Crystal record: RbSr2O6At (R-3)

The starting structure is a guess, made by putting other elements into another crystal's structure, with its cell estimated from like compounds, by learned potentials and a fit to DFT's volumes.

The geometry is from r2SCAN (our DFT code, 620 eV cutoff) under symmetry constraints. Values from the hybrid HSE06 (VASP) and PBEsol (our DFT code) follow a separate relaxation.

Computing times, on virtual CPUs of a shared Intel Xeon server
Method | k-points | One run
r2SCAN (our DFT code) | 5×5×5 | 1.9 min on 1 CPU
PBEsol (our DFT code) | 5×5×5 | 78 s on 1 CPU
r2SCAN+D3(BJ)-ATM (our DFT code) | 5×5×5 | 62 s on 1 CPU
HISS+SOC (our DFT code) | 3×3×3 | 2.8 min on 8 CPUs
HSE06 (VASP) | 3×3×3 | not given
One run is the wall time to compute the 10-atom cell from scratch, at fixed geometry with those k-points, plus any analysis of its bands, orbitals and charges, which differs between methods. Semilocal runs correct the energies, forces and stresses of HISS+SOC (our DFT code) and HSE06 (VASP) for a coarse k-mesh, and a single run's time leaves them out.

Spin-orbit coupling splits the 6p bands of At by 2 eV or more, so the gaps, masses and densities of states of a method without it are rough. The HSE06 k-mesh is coarse, which can put its gap about 0.05 eV off.

data_RbSr2O6At
_symmetry_space_group_name_H-M 'R-3'
_symmetry_Int_Tables_number 148
_cell_length_a 6.409
_cell_length_b 6.409
_cell_length_c 14.949
_cell_angle_alpha 90
_cell_angle_beta 90
_cell_angle_gamma 120
loop_
_atom_site_label
_atom_site_fract_x
_atom_site_fract_y
_atom_site_fract_z
O1 0.0814 0.4191 0.0868
Rb1 0 0 0
Sr1 0 0 0.2754
At1 0 0 0.5

Property | Method and value
Band gap (eV) | r2SCAN gives 1.85, HSE06 gives 3.14, PBEsol gives 1.27
Formation energy (eV/atom) | r2SCAN gives −1.775, HSE06 gives −1.660, PBEsol gives −1.688
Volume per atom (Å³) | r2SCAN gives 17.73, HSE06 gives 17.70, PBEsol gives 17.54
Mean static permittivity | r2SCAN gives 9.1, PBEsol gives 9.6
Bulk modulus (GPa) | PBEsol gives 51

In r2SCAN the gap is indirect; the valence edge is mainly O p; the conduction edge is mainly O p. The hybrid HISS+SOC in our DFT code disagrees on the band gap, giving 4.14 eV.

At 0 K, r2SCAN finds no imaginary vibration at the zone centre, though the machine-learned potential PET-MAD-S 1.6 finds it unstable, with imaginary vibration in a supercell of 80 atoms (down to 28i cm⁻¹).